Relaxed structures: Fd-3m TiW(100) [bcc (100)] on P4/nbm BaAl2Te4(100)

6 cells of TiW(100) on 2 of BaAl2Te4(100), with [011] along [010]; the film is strained by −0.1% and −4.7% in the plane and +3.2% along its normal. The learned potential PET-MAD placed the film on the substrate, for up to three pairs of terminations. DFT then relaxed up to 6 Å on each side of the interface, with the rest of the substrate held and the rest of the film rigid, and the same atoms of each slab alone.

The interface (20 Al, 10 Ba, 40 Te, 48 Ti and 48 W atoms), relaxed in r2SCAN+rVV10:
166
Lattice="0 8.5429 0 -13.4352 0 0 0 0 48" pbc="T T F"
Te -11.756 2.79 7.267
Te -5.039 2.79 7.267
Te -8.393 5.761 7.266
Te -1.676 5.761 7.266
Al -6.718 4.273 8.627
Al -0.001 4.273 8.627
Al -10.075 4.275 8.653
Al -3.358 4.275 8.653
Ba -6.72 0 8.875
Ba -0.002 0 8.875
Te -8.398 2.844 10.11
Te -1.681 2.844 10.11
Te -11.755 5.702 10.111
Te -5.037 5.702 10.111
Te -11.742 1.444 11.578
Te -5.024 1.444 11.578
Te -8.409 7.101 11.575
Te -1.692 7.101 11.575
Al -10.076 0 13
Al -6.718 0 13
Al -3.359 0 13
Al 0 0 13
Ba -6.718 4.271 13
Ba 0 4.271 13
Te -8.407 1.436 14.436
Te -1.69 1.436 14.436
Te -11.745 7.107 14.436
Te -5.028 7.107 14.436
Te -11.745 2.836 15.836
Te -5.028 2.836 15.836
Te -8.407 5.707 15.836
Te -1.69 5.707 15.836
Ba -6.718 0 17.272
Ba 0 0 17.272
Al -10.076 4.271 17.272
Al -6.718 4.271 17.272
Al -3.359 4.271 17.272
Al 0 4.271 17.272
Te -8.407 2.836 18.708
Te -1.69 2.836 18.708
Te -11.745 5.707 18.708
Te -5.028 5.707 18.708
Te -11.745 1.436 20.108
Te -5.028 1.436 20.108
Te -8.407 7.107 20.108
Te -1.69 7.107 20.108
Al -10.076 0 21.543
Al -6.718 0 21.543
Al -3.359 0 21.543
Al 0 0 21.543
Ba -6.718 4.271 21.543
Ba 0 4.271 21.543
Te -8.403 1.433 22.973
Te -1.713 1.434 22.984
Te -11.733 7.116 22.995
Te -5.042 7.103 22.964
Te -1.66 5.738 24.131
Te -11.833 2.801 24.322
Te -5.33 3.057 24.795
Te -8.335 5.647 24.77
Al -0.032 4.348 25.627
Al -3.393 4.478 25.659
Al -10.18 4.19 25.813
Ba -6.729 8.46 25.823
Ba -0.091 8.466 25.81
Al -6.782 4.363 26.789
Te -8.802 2.323 27.01
Te -4.086 6.592 27.039
Te -1.751 2.942 27.087
Te -11.929 5.555 27.489
Ti -5.619 5.631 29.151
Ti -0.954 5.552 29.158
Ti -0.933 1.202 29.269
Ti -9.915 1.319 29.324
W -7.525 3.472 29.321
Ti -9.672 5.629 29.316
Ti -5.495 1.35 29.372
W -2.848 7.57 29.38
W -12.507 7.678 29.371
W -3.081 3.385 29.604
W -12.024 3.473 29.602
W -7.596 7.72 29.681
Ti -12.124 1.25 30.942
Ti -3.147 1.252 30.9
Ti -12.097 5.628 30.924
Ti -3.145 5.584 30.922
Ti -7.643 1.349 30.956
W -9.854 3.448 30.962
W -0.871 3.426 30.997
W -5.351 3.467 30.955
Ti -7.599 5.548 30.987
W -9.889 7.716 30.971
W -5.342 7.711 30.968
W -0.927 7.67 31.088
W -9.857 1.3 32.561
W -5.373 1.308 32.553
W -0.901 1.312 32.615
Ti -12.077 3.433 32.563
Ti -7.606 3.44 32.595
Ti -3.143 3.439 32.559
W -0.897 5.545 32.636
W -9.858 5.59 32.571
W -5.372 5.59 32.584
Ti -12.082 7.693 32.615
Ti -7.606 7.714 32.588
Ti -3.166 7.716 32.626
Ti -9.839 3.435 34.226
Ti -5.378 3.433 34.225
Ti -0.895 3.435 34.219
Ti -9.851 7.712 34.242
Ti -5.376 7.723 34.235
Ti -0.896 7.709 34.235
W -12.09 1.303 34.259
W -7.617 1.304 34.26
W -3.143 1.306 34.266
W -12.088 5.565 34.265
W -7.619 5.576 34.27
W -3.146 5.567 34.267
Ti -9.857 1.298 35.879
Ti -5.379 1.298 35.879
Ti -0.9 1.298 35.879
W -12.094 3.435 35.87
W -7.616 3.435 35.87
W -3.138 3.435 35.87
Ti -9.857 5.57 35.879
Ti -5.379 5.57 35.879
Ti -0.9 5.57 35.879
W -12.094 7.706 35.87
W -7.616 7.706 35.87
W -3.138 7.706 35.87
Ti -12.093 1.298 37.524
Ti -7.615 1.298 37.524
Ti -3.136 1.298 37.524
W -9.856 3.433 37.493
W -5.378 3.433 37.493
W -0.899 3.433 37.493
Ti -12.093 5.569 37.524
Ti -7.615 5.569 37.524
Ti -3.136 5.569 37.524
W -9.856 7.704 37.493
W -5.378 7.704 37.493
W -0.899 7.704 37.493
W -9.854 1.296 39.129
W -5.376 1.296 39.129
W -0.897 1.296 39.129
Ti -12.095 3.43 39.135
Ti -7.617 3.43 39.135
Ti -3.138 3.43 39.135
W -9.854 5.568 39.129
W -5.376 5.568 39.129
W -0.897 5.568 39.129
Ti -12.095 7.702 39.135
Ti -7.617 7.702 39.135
Ti -3.138 7.702 39.135
W -12.086 1.295 40.536
W -7.607 1.295 40.536
W -3.129 1.295 40.536
W -12.086 5.566 40.536
W -7.607 5.566 40.536
W -3.129 5.566 40.536
Ti -9.861 3.437 40.799
Ti -5.382 3.437 40.799
Ti -0.904 3.437 40.799
Ti -9.861 7.709 40.799
Ti -5.382 7.709 40.799
Ti -0.904 7.709 40.799

The strained slab of Fd-3m TiW(100) [bcc (100)] alone (48 Ti and 48 W atoms), relaxed in r2SCAN+rVV10:
96
Lattice="0 8.5429 0 -13.4352 0 0 0 0 25.6" pbc="T T F"
Ti -9.884 1.28 7.091
Ti -5.416 1.278 7.091
Ti -0.932 1.278 7.091
Ti -9.889 5.55 7.091
Ti -5.411 5.551 7.091
Ti -0.931 5.551 7.09
W -12.122 3.41 7.316
W -7.645 3.411 7.316
W -3.163 3.411 7.316
W -12.127 7.683 7.316
W -7.643 7.682 7.316
W -3.164 7.682 7.316
Ti -12.125 1.276 8.698
Ti -7.647 1.276 8.699
Ti -3.169 1.276 8.697
W -9.886 3.412 8.724
W -5.408 3.412 8.723
W -0.93 3.412 8.724
Ti -12.126 5.547 8.698
Ti -7.647 5.547 8.698
Ti -3.168 5.548 8.698
W -9.886 7.683 8.723
W -5.409 7.683 8.724
W -0.93 7.683 8.724
W -9.887 1.276 10.332
W -5.409 1.277 10.332
W -0.93 1.276 10.333
Ti -12.128 3.412 10.331
Ti -7.649 3.412 10.332
Ti -3.171 3.412 10.331
W -9.887 5.548 10.332
W -5.409 5.548 10.332
W -0.93 5.548 10.332
Ti -12.127 7.683 10.331
Ti -7.649 7.683 10.332
Ti -3.171 7.683 10.331
W -12.126 1.277 12.01
W -7.647 1.277 12.01
W -3.169 1.277 12.01
Ti -9.887 3.412 11.986
Ti -5.409 3.412 11.985
Ti -0.931 3.412 11.986
W -12.126 5.548 12.01
W -7.647 5.548 12.01
W -3.169 5.548 12.01
Ti -9.887 7.683 11.985
Ti -5.409 7.683 11.986
Ti -0.93 7.683 11.986
Ti -9.887 1.276 13.614
Ti -5.409 1.276 13.614
Ti -0.931 1.276 13.614
W -12.125 3.413 13.605
W -7.646 3.413 13.605
W -3.168 3.413 13.605
Ti -9.887 5.548 13.614
Ti -5.409 5.548 13.614
Ti -0.931 5.548 13.614
W -12.125 7.684 13.605
W -7.646 7.684 13.605
W -3.168 7.684 13.605
W -9.887 3.41 15.229
W -5.408 3.41 15.229
W -0.93 3.41 15.229
W -9.887 7.682 15.229
W -5.408 7.682 15.229
W -0.93 7.682 15.229
Ti -12.123 1.276 15.259
Ti -7.645 1.276 15.259
Ti -3.167 1.276 15.259
Ti -12.123 5.547 15.259
Ti -7.645 5.547 15.259
Ti -3.167 5.547 15.259
W -9.884 1.274 16.864
W -5.406 1.274 16.864
W -0.928 1.274 16.864
Ti -12.125 3.408 16.87
Ti -7.647 3.408 16.87
Ti -3.168 3.408 16.87
W -9.884 5.545 16.864
W -5.406 5.545 16.864
W -0.928 5.545 16.864
Ti -12.125 7.679 16.87
Ti -7.647 7.679 16.87
Ti -3.168 7.679 16.87
W -12.116 1.273 18.271
W -7.638 1.273 18.271
W -3.159 1.273 18.271
W -12.116 5.544 18.271
W -7.638 5.544 18.271
W -3.159 5.544 18.271
Ti -9.891 3.415 18.535
Ti -5.412 3.415 18.535
Ti -0.934 3.415 18.535
Ti -9.891 7.686 18.535
Ti -5.412 7.686 18.535
Ti -0.934 7.686 18.535
